Relaxed structures from a DFT study of the ligand transfer F* + AlCl(CH3)2 → Cl* + AlF(CH3)2, which hands Cl to a top Hf atom (originally bonded to 5 F and 3 O) on fluorinated monoclinic HfO2(-111), with 18.3 F per nm²

They can include metastable forms and reference structures, such as a clean host or a free molecule. Learned potentials proposed many of the starting structures, and made any amorphous part.

A slab (AlC2ClF48H6Hf36O48), relaxed in r2SCAN+rVV10 with the first 48 atoms held:
142
Lattice="11.8704 0 0 -4.9449 11.0328 0 0 0 27.5" pbc="T T F"
F 9.338 1.95 6.002
F 3.736 5.632 6
F -1.868 9.308 6
F 6.496 1.331 6.55
F 0.893 5.012 6.549
F 7.156 8.689 6.55
F 2.478 2.904 6.79
F 8.741 6.584 6.793
F 3.136 10.257 6.793
F -0.059 2.375 6.91
F 6.208 6.051 6.912
F 0.603 9.726 6.913
F 7.902 3.656 7.112
F 2.297 7.333 7.113
F -3.308 11.009 7.113
F 10.588 0.273 7.436
F 4.982 3.952 7.436
F -0.624 7.63 7.437
O 4.238 0.622 7.831
Hf 9.644 2.478 7.787
O -1.368 4.301 7.831
Hf 4.039 6.155 7.787
O 4.898 7.978 7.832
Hf -1.566 9.832 7.786
Hf 6.326 0.195 8.047
Hf 0.721 3.875 8.045
Hf 6.986 7.552 8.046
Hf 3.796 2.488 8.232
Hf -1.809 6.166 8.234
Hf 4.457 9.844 8.233
F 8.348 0.873 8.5
F 2.743 4.551 8.499
F -2.862 8.229 8.502
Hf 0.484 0.349 8.714
Hf 6.749 4.027 8.713
Hf 1.143 7.705 8.713
F 1.806 2.053 8.871
O 5.873 2.157 8.941
F 8.072 5.729 8.873
O 0.267 5.835 8.941
F 2.467 9.407 8.875
O 6.533 9.512 8.942
O -0.677 2.062 9.205
O 5.588 5.74 9.205
O -0.017 9.419 9.206
O 8.494 3.226 9.455
O 2.889 6.904 9.455
O -2.716 10.583 9.456
O 3.812 2.906 10.175
O -1.788 6.596 10.163
O 4.472 10.266 10.192
O 6.619 0.215 10.519
O 0.998 3.88 10.482
O 7.257 7.566 10.487
O 0.206 0.251 10.822
O 6.482 3.919 10.817
O 0.873 7.611 10.817
Hf 5.483 1.981 11.112
Hf -0.093 5.65 11.087
Hf 6.153 9.337 11.134
O -1.404 4.102 11.25
O 4.204 0.423 11.262
Hf -0.288 2.316 11.295
Hf 5.969 5.99 11.281
O 4.871 7.772 11.281
Hf 0.381 9.68 11.309
O 9.626 1.685 11.537
Hf 8.543 3.478 11.483
O 4.02 5.362 11.501
Hf 2.92 7.143 11.512
O -1.564 9.043 11.546
Hf -2.679 10.824 11.513
Hf 2.759 3.807 11.731
Hf -2.855 7.488 11.699
Hf 8.382 0.095 11.759
O 1.768 1.848 11.974
O 8.026 5.527 11.968
O 2.43 9.199 12.003
O 1.632 5.577 12.337
O -3.952 9.26 12.337
O 7.251 1.905 12.381
O -1.181 6.517 12.626
O 4.459 2.885 12.665
O 5.078 10.187 12.722
O -0.242 2.635 13.324
O 5.97 6.165 13.336
O 0.45 10.012 13.347
O 2.618 0.041 13.617
O 8.828 3.692 13.606
O 3.274 7.352 13.587
O -3.236 7.279 13.818
F 0.153 0.091 13.917
O 2.357 3.634 13.856
F 0.785 7.44 13.909
O 3.024 10.954 13.945
Hf 1.472 1.779 14.054
Hf 7.724 5.452 14.057
Hf 2.151 9.089 14.096
F 6.414 3.7 14.203
F -0.131 4.913 14.319
F 6.224 8.51 14.318
F 5.508 1.345 14.446
Hf 7.652 1.931 14.511
Hf -1.19 6.949 14.569
O 9.667 1.507 14.697
Hf 4.37 3.315 14.682
Hf 1.902 5.628 14.725
Hf -3.598 9.249 14.715
Hf 5.185 10.638 14.748
O -1.502 8.847 14.815
O 3.954 5.217 14.966
Hf 4.854 6.998 15.032
Hf -0.721 10.701 15.046
Hf -1.398 3.332 15.057
F -2.378 5.444 15.349
F 3.973 9.067 15.281
F 3.165 1.797 15.372
F 0.291 2.089 15.67
F 6.632 5.899 15.682
F 1.017 9.529 15.697
F 8.402 3.247 15.919
F 2.601 7.166 15.866
F 6.755 10.082 15.95
F 0.127 6.566 16.012
F -2.716 10.629 15.964
F 1.731 4.463 16.214
F -3.574 8.018 16.185
F 7.151 1.023 16.262
F 5.263 3.133 16.365
F 4.588 0.228 16.82
F -1.064 3.813 16.845
F 5.086 7.444 16.85
Cl 9.649 0.087 17.319
Al 7.545 0.707 18.046
H 1.992 9.235 18.065
H 6.762 3.048 18.62
H 8.521 3.001 18.637
C 1.841 10.094 18.722
C 7.624 2.438 18.905
H 0.77 10.181 18.918
H 2.328 9.851 19.673
H 7.606 2.344 19.994

A slab (AlC2ClF48H6Hf36O48), relaxed in r2SCAN+rVV10 with the first 48 atoms held:
142
Lattice="11.8704 0 0 -4.9449 11.0328 0 0 0 27.5" pbc="T T F"
F 9.338 1.95 6.002
F 3.736 5.632 6
F -1.868 9.308 6
F 6.496 1.331 6.55
F 0.893 5.012 6.549
F 7.156 8.689 6.55
F 2.478 2.904 6.79
F 8.741 6.584 6.793
F 3.136 10.257 6.793
F -0.059 2.375 6.91
F 6.208 6.051 6.912
F 0.603 9.726 6.913
F 7.902 3.656 7.112
F 2.297 7.333 7.113
F -3.308 11.009 7.113
F 10.588 0.273 7.436
F 4.982 3.952 7.436
F -0.624 7.63 7.437
O 4.238 0.622 7.831
Hf 9.644 2.478 7.787
O -1.368 4.301 7.831
Hf 4.039 6.155 7.787
O 4.898 7.978 7.832
Hf -1.566 9.832 7.786
Hf 6.326 0.195 8.047
Hf 0.721 3.875 8.045
Hf 6.986 7.552 8.046
Hf 3.796 2.488 8.232
Hf -1.809 6.166 8.234
Hf 4.457 9.844 8.233
F 8.348 0.873 8.5
F 2.743 4.551 8.499
F -2.862 8.229 8.502
Hf 0.484 0.349 8.714
Hf 6.749 4.027 8.713
Hf 1.143 7.705 8.713
F 1.806 2.053 8.871
O 5.873 2.157 8.941
F 8.072 5.729 8.873
O 0.267 5.835 8.941
F 2.467 9.407 8.875
O 6.533 9.512 8.942
O -0.677 2.062 9.205
O 5.588 5.74 9.205
O -0.017 9.419 9.206
O 8.494 3.226 9.455
O 2.889 6.904 9.455
O -2.716 10.583 9.456
O 3.812 2.905 10.175
O -1.788 6.596 10.163
O 4.472 10.265 10.192
O 6.619 0.215 10.52
O 0.998 3.88 10.482
O 7.257 7.566 10.487
O 0.206 0.251 10.822
O 6.482 3.919 10.817
O 0.873 7.61 10.817
Hf 5.483 1.981 11.113
Hf -0.093 5.65 11.087
Hf 6.154 9.337 11.134
O -1.404 4.102 11.249
O 4.205 0.423 11.263
Hf -0.289 2.316 11.295
Hf 5.969 5.99 11.28
O 4.871 7.772 11.28
Hf 0.382 9.68 11.31
O 9.626 1.684 11.537
Hf 8.543 3.477 11.483
O 4.019 5.362 11.501
Hf 2.92 7.143 11.511
O -1.563 9.043 11.546
Hf -2.679 10.824 11.512
Hf 2.759 3.807 11.731
Hf -2.854 7.487 11.698
Hf 8.382 0.094 11.76
O 1.768 1.849 11.975
O 8.026 5.526 11.966
O 2.43 9.197 12.005
O 1.632 5.578 12.338
O -3.951 9.261 12.337
O 7.251 1.904 12.383
O -1.183 6.515 12.626
O 4.46 2.886 12.665
O 5.079 10.187 12.722
O -0.242 2.637 13.324
O 5.968 6.163 13.334
O 0.452 10.014 13.348
O 2.617 0.042 13.617
O 8.828 3.693 13.606
O 3.276 7.352 13.586
O -3.238 7.279 13.816
F 0.154 0.092 13.918
O 2.358 3.635 13.857
F 0.783 7.44 13.907
O 3.024 10.951 13.946
Hf 1.472 1.78 14.053
Hf 7.724 5.452 14.055
Hf 2.151 9.087 14.1
F 6.415 3.7 14.206
F -0.131 4.915 14.32
F 6.224 8.509 14.316
F 5.507 1.346 14.446
Hf 7.652 1.929 14.512
Hf -1.192 6.95 14.569
O 9.667 1.507 14.692
Hf 4.37 3.317 14.683
Hf 1.902 5.63 14.723
Hf -3.598 9.25 14.713
Hf 5.186 10.639 14.747
O -1.502 8.848 14.81
O 3.952 5.219 14.968
Hf 4.855 6.998 15.029
Hf -0.721 10.702 15.045
Hf -1.399 3.332 15.057
F -2.38 5.443 15.348
F 3.975 9.068 15.283
F 3.164 1.799 15.372
F 0.29 2.089 15.67
F 6.634 5.902 15.681
F 1.014 9.529 15.697
F 8.404 3.242 15.921
F 2.591 7.176 15.859
F 6.754 10.079 15.949
F 0.122 6.571 16.013
F -2.716 10.629 15.964
F 1.729 4.468 16.214
F -3.57 8.019 16.183
F 7.149 1.014 16.26
F 5.263 3.133 16.365
F 4.587 0.23 16.82
F -1.063 3.817 16.843
F 5.079 7.436 16.85
Cl 9.652 0.1 17.318
Al 7.532 0.669 18.041
H 2.088 9.174 18.05
H 8.375 3.028 18.581
C 1.858 10.03 18.688
H 6.628 2.92 18.759
H 0.776 10.068 18.822
C 7.566 2.384 18.931
H 2.299 9.816 19.667
H 7.68 2.273 20.012

A slab (AlC2ClF48H6Hf36O48), relaxed in r2SCAN+rVV10 with the first 48 atoms held:
142
Lattice="11.8704 0 0 -4.9449 11.0328 0 0 0 27.5" pbc="T T F"
F 9.338 1.95 6.002
F 3.736 5.632 6
F -1.868 9.308 6
F 6.496 1.331 6.55
F 0.893 5.012 6.549
F 7.156 8.689 6.55
F 2.478 2.904 6.79
F 8.741 6.584 6.793
F 3.136 10.257 6.793
F -0.059 2.375 6.91
F 6.208 6.051 6.912
F 0.603 9.726 6.913
F 7.902 3.656 7.112
F 2.297 7.333 7.113
F -3.308 11.009 7.113
F 10.588 0.273 7.436
F 4.982 3.952 7.436
F -0.624 7.63 7.437
O 4.238 0.622 7.831
Hf 9.644 2.478 7.787
O -1.368 4.301 7.831
Hf 4.039 6.155 7.787
O 4.898 7.978 7.832
Hf -1.566 9.832 7.786
Hf 6.326 0.195 8.047
Hf 0.721 3.875 8.045
Hf 6.986 7.552 8.046
Hf 3.796 2.488 8.232
Hf -1.809 6.166 8.234
Hf 4.457 9.844 8.233
F 8.348 0.873 8.5
F 2.743 4.551 8.499
F -2.862 8.229 8.502
Hf 0.484 0.349 8.714
Hf 6.749 4.027 8.713
Hf 1.143 7.705 8.713
F 1.806 2.053 8.871
O 5.873 2.157 8.941
F 8.072 5.729 8.873
O 0.267 5.835 8.941
F 2.467 9.407 8.875
O 6.533 9.512 8.942
O -0.677 2.062 9.205
O 5.588 5.74 9.205
O -0.017 9.419 9.206
O 8.494 3.226 9.455
O 2.889 6.904 9.455
O -2.716 10.583 9.456
O 3.813 2.9 10.164
O -1.794 6.605 10.17
O 4.472 10.262 10.197
O 6.621 0.197 10.514
O 0.997 3.888 10.465
O 7.258 7.583 10.506
O 0.21 0.249 10.822
O 6.473 3.913 10.813
O 0.874 7.61 10.816
Hf 5.515 1.963 11.09
Hf -0.12 5.661 11.1
Hf 6.153 9.345 11.139
O -1.406 4.099 11.2
O 4.215 0.419 11.269
Hf -0.298 2.321 11.274
Hf 5.972 5.995 11.293
O 4.867 7.779 11.296
Hf 0.379 9.666 11.309
O 9.636 1.686 11.537
Hf 8.531 3.473 11.492
O 4.013 5.362 11.512
Hf 2.923 7.15 11.503
O -1.577 9.046 11.533
Hf -2.674 10.827 11.515
Hf 2.741 3.805 11.682
Hf -2.849 7.479 11.728
Hf 8.376 0.108 11.781
O 1.741 1.865 11.977
O 8.002 5.533 11.954
O 2.435 9.183 12.019
O 1.622 5.581 12.341
O 7.261 1.886 12.374
O -3.951 9.273 12.38
O 4.432 2.875 12.61
O -1.166 6.52 12.658
O 5.092 10.218 12.733
O -0.245 2.688 13.324
O 5.97 6.182 13.345
O 0.415 9.894 13.355
O 8.98 3.828 13.531
O 2.646 0.106 13.595
O 3.257 7.316 13.613
O 2.386 3.637 13.828
O 8.611 7.252 13.842
F 6.444 3.696 13.922
O 3.003 10.92 13.926
F 0.13 0.142 13.959
Hf 1.49 1.787 14.067
Hf 7.726 5.426 14.068
F 0.784 7.353 14.113
Hf 2.129 9.073 14.121
F 5.416 1.231 14.264
F 6.175 8.498 14.294
F -0.106 4.984 14.479
Hf 4.435 3.283 14.557
Hf 2.005 5.597 14.627
O 9.574 1.551 14.682
Hf 7.464 1.851 14.698
Hf -1.241 6.963 14.661
Hf -3.676 9.242 14.717
Hf 5.124 10.68 14.744
O -1.604 8.873 14.811
Hf -1.446 3.342 14.913
O 4.029 5.151 14.98
Hf 4.865 6.987 15.06
Hf -0.76 10.669 15.052
F 3.957 9.088 15.334
F 3.2 1.875 15.393
F -2.388 5.409 15.422
F 0.299 2.185 15.65
F 6.606 5.818 15.692
F 0.965 9.483 15.709
F 8.251 3.355 15.804
F 2.664 7.072 15.899
F 6.663 10.043 15.946
F -2.835 10.718 15.894
F 5.709 2.891 16.013
F 7.125 0.769 16.19
F 1.678 4.58 16.206
F 8.222 8.012 16.188
F -0.271 6.769 16.309
F 4.481 0.17 16.834
F -1.372 3.366 16.945
F 5.163 7.468 16.857
Cl 9.665 0.307 17.359
H 0.989 1.125 18.074
Al 10.543 2.186 18.385
H 1.133 2.778 18.67
C 0.547 1.857 18.755
H 8.198 2.954 19.004
C 9.143 2.847 19.543
H 0.694 1.478 19.77
H 9.396 3.828 19.956
H 8.956 2.18 20.389

A slab (AlC2ClF48H6Hf36O48), relaxed in r2SCAN+rVV10 with the first 48 atoms held:
142
Lattice="11.8704 0 0 -4.9449 11.0328 0 0 0 27.5" pbc="T T F"
F 9.338 1.95 6.002
F 3.736 5.632 6
F -1.868 9.308 6
F 6.496 1.331 6.55
F 0.893 5.012 6.549
F 7.156 8.689 6.55
F 2.478 2.904 6.79
F 8.741 6.584 6.793
F 3.136 10.257 6.793
F -0.059 2.375 6.91
F 6.208 6.051 6.912
F 0.603 9.726 6.913
F 7.902 3.656 7.112
F 2.297 7.333 7.113
F -3.308 11.009 7.113
F 10.588 0.273 7.436
F 4.982 3.952 7.436
F -0.624 7.63 7.437
O 4.238 0.622 7.831
Hf 9.644 2.478 7.787
O -1.368 4.301 7.831
Hf 4.039 6.155 7.787
O 4.898 7.978 7.832
Hf -1.566 9.832 7.786
Hf 6.326 0.195 8.047
Hf 0.721 3.875 8.045
Hf 6.986 7.552 8.046
Hf 3.796 2.488 8.232
Hf -1.809 6.166 8.234
Hf 4.457 9.844 8.233
F 8.348 0.873 8.5
F 2.743 4.551 8.499
F -2.862 8.229 8.502
Hf 0.484 0.349 8.714
Hf 6.749 4.027 8.713
Hf 1.143 7.705 8.713
F 1.806 2.053 8.871
O 5.873 2.157 8.941
F 8.072 5.729 8.873
O 0.267 5.835 8.941
F 2.467 9.407 8.875
O 6.533 9.512 8.942
O -0.677 2.062 9.205
O 5.588 5.74 9.205
O -0.017 9.419 9.206
O 8.494 3.226 9.455
O 2.889 6.904 9.455
O -2.716 10.583 9.456
O 3.812 2.906 10.175
O -1.788 6.596 10.164
O 4.472 10.265 10.192
O 6.619 0.215 10.519
O 0.998 3.88 10.482
O 7.257 7.566 10.487
O 0.206 0.251 10.822
O 6.482 3.919 10.817
O 0.873 7.61 10.817
Hf 5.484 1.981 11.112
Hf -0.093 5.65 11.087
Hf 6.154 9.337 11.133
O -1.404 4.102 11.249
O 4.204 0.423 11.263
Hf -0.288 2.316 11.294
Hf 5.969 5.99 11.281
O 4.871 7.773 11.28
Hf 0.382 9.68 11.308
O 9.627 1.685 11.537
Hf 8.543 3.478 11.483
O 4.02 5.362 11.501
Hf 2.92 7.143 11.511
O -1.564 9.042 11.546
Hf -2.679 10.824 11.513
Hf 2.759 3.808 11.731
Hf -2.854 7.487 11.698
Hf 8.382 0.095 11.758
O 1.768 1.848 11.975
O 8.026 5.527 11.967
O 2.43 9.198 12.002
O 1.632 5.578 12.337
O -3.952 9.26 12.337
O 7.252 1.905 12.382
O -1.181 6.515 12.626
O 4.46 2.885 12.665
O 5.078 10.186 12.721
O -0.241 2.637 13.324
O 5.969 6.166 13.335
O 0.45 10.013 13.347
O 2.616 0.04 13.618
O 8.829 3.693 13.607
O 3.275 7.354 13.587
O -3.236 7.279 13.817
F 0.153 0.092 13.915
O 2.358 3.634 13.857
F 0.785 7.439 13.909
O 3.023 10.952 13.943
Hf 1.472 1.78 14.053
Hf 7.724 5.453 14.056
Hf 2.151 9.089 14.097
F 6.415 3.7 14.203
F -0.13 4.914 14.322
F 6.222 8.511 14.319
F 5.508 1.345 14.445
Hf 7.651 1.929 14.512
Hf -1.19 6.949 14.569
O 9.667 1.506 14.69
Hf 4.371 3.315 14.682
Hf 1.903 5.629 14.726
Hf -3.597 9.25 14.713
Hf 5.186 10.638 14.747
O -1.501 8.847 14.811
O 3.954 5.217 14.965
Hf 4.853 6.999 15.032
Hf -0.721 10.701 15.046
Hf -1.399 3.331 15.056
F -2.379 5.444 15.349
F 3.971 9.071 15.286
F 3.165 1.797 15.372
F 0.29 2.088 15.669
F 6.633 5.901 15.681
F 1.014 9.526 15.696
F 8.403 3.24 15.921
F 2.604 7.165 15.866
F 6.757 10.083 15.948
F 0.128 6.571 16.013
F -2.712 10.626 15.966
F 1.732 4.465 16.216
F -3.571 8.019 16.183
F 7.153 1.007 16.256
F 5.269 3.131 16.362
F 4.592 0.232 16.819
F -1.063 3.816 16.842
F 5.088 7.444 16.85
Cl 9.661 0.108 17.318
Al 7.531 0.64 18.035
H 2.145 9.131 18.023
H 8.322 3.013 18.573
C 1.881 9.981 18.656
H 6.586 2.856 18.819
H 0.795 9.996 18.761
C 7.544 2.344 18.947
H 2.297 9.774 19.648
H 7.704 2.223 20.021

A slab (AlC2ClF48H6Hf36O48), relaxed in r2SCAN+rVV10 with the first 48 atoms held:
142
Lattice="11.8704 0 0 -4.9449 11.0328 0 0 0 27.5" pbc="T T F"
F 9.338 1.95 6.002
F 3.736 5.632 6
F -1.868 9.308 6
F 6.496 1.331 6.55
F 0.893 5.012 6.549
F 7.156 8.689 6.55
F 2.478 2.904 6.79
F 8.741 6.584 6.793
F 3.136 10.257 6.793
F -0.059 2.375 6.91
F 6.208 6.051 6.912
F 0.603 9.726 6.913
F 7.902 3.656 7.112
F 2.297 7.333 7.113
F -3.308 11.009 7.113
F 10.588 0.273 7.436
F 4.982 3.952 7.436
F -0.624 7.63 7.437
O 4.238 0.622 7.831
Hf 9.644 2.478 7.787
O -1.368 4.301 7.831
Hf 4.039 6.155 7.787
O 4.898 7.978 7.832
Hf -1.566 9.832 7.786
Hf 6.326 0.195 8.047
Hf 0.721 3.875 8.045
Hf 6.986 7.552 8.046
Hf 3.796 2.488 8.232
Hf -1.809 6.166 8.234
Hf 4.457 9.844 8.233
F 8.348 0.873 8.5
F 2.743 4.551 8.499
F -2.862 8.229 8.502
Hf 0.484 0.349 8.714
Hf 6.749 4.027 8.713
Hf 1.143 7.705 8.713
F 1.806 2.053 8.871
O 5.873 2.157 8.941
F 8.072 5.729 8.873
O 0.267 5.835 8.941
F 2.467 9.407 8.875
O 6.533 9.512 8.942
O -0.677 2.062 9.205
O 5.588 5.74 9.205
O -0.017 9.419 9.206
O 8.494 3.226 9.455
O 2.889 6.904 9.455
O -2.716 10.583 9.456
O 3.814 2.902 10.174
O -1.787 6.602 10.163
O 4.47 10.26 10.196
O 6.625 0.206 10.526
O 0.995 3.887 10.482
O 7.26 7.571 10.497
O 0.207 0.254 10.822
O 6.48 3.913 10.816
O 0.876 7.613 10.82
Hf 5.489 1.977 11.115
Hf -0.111 5.658 11.1
Hf 6.159 9.34 11.135
O -1.413 4.099 11.232
O 4.209 0.424 11.264
Hf -0.292 2.323 11.295
Hf 5.971 5.99 11.274
O 4.874 7.774 11.287
Hf 0.387 9.678 11.32
O 9.628 1.677 11.545
Hf 8.542 3.468 11.482
O 4.015 5.363 11.492
Hf 2.923 7.149 11.502
O -1.561 9.05 11.546
Hf -2.676 10.833 11.512
Hf 2.761 3.805 11.716
Hf -2.84 7.488 11.706
Hf 8.382 0.08 11.773
O 1.759 1.862 11.97
O 8.026 5.52 11.953
O 2.438 9.184 12.033
O 1.627 5.582 12.341
O -3.943 9.277 12.346
O 7.251 1.89 12.39
O -1.194 6.501 12.64
O 4.464 2.89 12.662
O 5.087 10.186 12.724
O -0.23 2.699 13.326
O 5.958 6.138 13.324
O 0.468 10.016 13.353
O 2.613 0.084 13.608
O 8.825 3.684 13.6
O 3.267 7.312 13.59
O 8.603 7.278 13.804
F 0.145 0.123 13.928
O 2.376 3.649 13.851
Hf 7.724 5.44 14.032
F 0.739 7.42 13.969
O 3.033 10.932 13.975
Hf 1.47 1.806 14.054
Hf 2.133 9.059 14.143
F 6.421 3.696 14.216
F 6.237 8.499 14.296
F 5.501 1.353 14.445
F -0.13 4.995 14.425
Hf 7.659 1.919 14.518
Hf 1.95 5.653 14.625
Hf -1.254 6.98 14.63
O 9.681 1.518 14.684
Hf 4.38 3.326 14.683
O -1.524 8.902 14.715
Hf -3.598 9.271 14.681
Hf 5.18 10.647 14.748
O 3.964 5.232 14.989
Hf 4.886 7 15.013
Hf -0.73 10.727 15.044
Hf -1.401 3.355 15.069
F -2.427 5.417 15.346
F 4.001 9.039 15.269
F 3.158 1.826 15.377
F 0.299 2.125 15.673
F 6.657 5.942 15.669
F 0.984 9.565 15.711
F 2.437 7.262 15.802
F 8.395 3.227 15.924
F 6.75 10.05 15.942
F -2.729 10.649 15.947
F -3.474 8.018 16.148
F 1.685 4.61 16.193
F -0.186 6.773 16.214
F 7.132 1.012 16.263
F 5.263 3.136 16.368
F 4.556 0.247 16.828
F -1.102 3.791 16.87
F 4.997 7.361 16.859
Cl 9.645 0.097 17.302
Al 7.509 0.628 18.037
H 2.119 9.117 18
H 8.225 3.038 18.527
C 1.869 9.962 18.645
H 0.785 9.977 18.769
H 6.535 2.778 18.946
C 7.529 2.321 18.966
H 2.306 9.746 19.626
H 7.804 2.196 20.017

A slab (AlC2ClF48H6Hf36O48), relaxed in r2SCAN+rVV10 with the first 48 atoms held:
142
Lattice="11.8704 0 0 -4.9449 11.0328 0 0 0 27.5" pbc="T T F"
F 9.338 1.95 6.002
F 3.736 5.632 6
F -1.868 9.308 6
F 6.496 1.331 6.55
F 0.893 5.012 6.549
F 7.156 8.689 6.55
F 2.478 2.904 6.79
F 8.741 6.584 6.793
F 3.136 10.257 6.793
F -0.059 2.375 6.91
F 6.208 6.051 6.912
F 0.603 9.726 6.913
F 7.902 3.656 7.112
F 2.297 7.333 7.113
F -3.308 11.009 7.113
F 10.588 0.273 7.436
F 4.982 3.952 7.436
F -0.624 7.63 7.437
O 4.238 0.622 7.831
Hf 9.644 2.478 7.787
O -1.368 4.301 7.831
Hf 4.039 6.155 7.787
O 4.898 7.978 7.832
Hf -1.566 9.832 7.786
Hf 6.326 0.195 8.047
Hf 0.721 3.875 8.045
Hf 6.986 7.552 8.046
Hf 3.796 2.488 8.232
Hf -1.809 6.166 8.234
Hf 4.457 9.844 8.233
F 8.348 0.873 8.5
F 2.743 4.551 8.499
F -2.862 8.229 8.502
Hf 0.484 0.349 8.714
Hf 6.749 4.027 8.713
Hf 1.143 7.705 8.713
F 1.806 2.053 8.871
O 5.873 2.157 8.941
F 8.072 5.729 8.873
O 0.267 5.835 8.941
F 2.467 9.407 8.875
O 6.533 9.512 8.942
O -0.677 2.062 9.205
O 5.588 5.74 9.205
O -0.017 9.419 9.206
O 8.494 3.226 9.455
O 2.889 6.904 9.455
O -2.716 10.583 9.456
O 3.814 2.9 10.164
O -1.794 6.605 10.17
O 4.473 10.262 10.197
O 6.621 0.197 10.514
O 0.997 3.888 10.465
O 7.258 7.583 10.507
O 0.21 0.248 10.822
O 6.473 3.913 10.813
O 0.874 7.61 10.816
Hf 5.515 1.963 11.09
Hf -0.12 5.661 11.1
Hf 6.153 9.345 11.14
O -1.406 4.099 11.2
O 4.215 0.419 11.268
Hf -0.298 2.321 11.274
Hf 5.973 5.995 11.293
O 4.868 7.779 11.296
Hf 0.378 9.665 11.309
O 9.636 1.686 11.538
Hf 8.531 3.473 11.492
O 4.013 5.361 11.512
Hf 2.923 7.15 11.503
O -1.578 9.046 11.533
Hf -2.674 10.827 11.515
Hf 2.74 3.805 11.682
Hf -2.849 7.478 11.728
Hf 8.376 0.108 11.781
O 1.741 1.865 11.977
O 8.002 5.533 11.954
O 2.435 9.184 12.019
O 1.622 5.581 12.341
O 7.26 1.886 12.373
O -3.951 9.272 12.381
O 4.432 2.874 12.61
O -1.165 6.52 12.658
O 5.092 10.218 12.733
O -0.245 2.688 13.323
O 5.971 6.183 13.346
O 0.415 9.893 13.355
O 8.981 3.828 13.53
O 2.647 0.106 13.595
O 3.257 7.315 13.614
O 2.386 3.637 13.828
O 8.611 7.252 13.843
F 6.444 3.696 13.92
O 3.002 10.921 13.926
F 0.13 0.142 13.959
Hf 1.49 1.787 14.067
Hf 7.727 5.426 14.069
F 0.785 7.353 14.114
Hf 2.129 9.073 14.12
F 5.416 1.23 14.263
F 6.175 8.497 14.294
F -0.105 4.984 14.479
Hf 4.434 3.283 14.556
Hf 2.006 5.597 14.626
O 9.573 1.551 14.685
Hf 7.462 1.851 14.699
Hf -1.24 6.963 14.66
Hf -3.676 9.241 14.717
Hf 5.124 10.68 14.745
O -1.604 8.873 14.812
Hf -1.446 3.342 14.913
O 4.03 5.15 14.979
Hf 4.866 6.986 15.06
Hf -0.76 10.669 15.051
F 3.957 9.089 15.333
F 3.2 1.875 15.393
F -2.387 5.409 15.422
F 0.299 2.187 15.65
F 6.606 5.816 15.693
F 0.966 9.483 15.708
F 8.249 3.359 15.802
F 2.667 7.07 15.9
F 6.663 10.043 15.945
F -2.835 10.719 15.893
F 5.711 2.889 16.01
F 7.127 0.769 16.191
F 1.679 4.58 16.206
F 8.221 8.012 16.189
F -0.269 6.77 16.308
F 4.481 0.169 16.833
F -1.376 3.365 16.945
F 5.167 7.471 16.856
Cl 9.664 0.305 17.36
H 0.991 1.142 18.071
Al 10.538 2.188 18.386
H 1.121 2.79 18.684
C 0.542 1.865 18.758
H 8.186 2.942 19.007
C 9.135 2.847 19.542
H 0.688 1.477 19.77
H 9.382 3.834 19.945
H 8.959 2.187 20.394
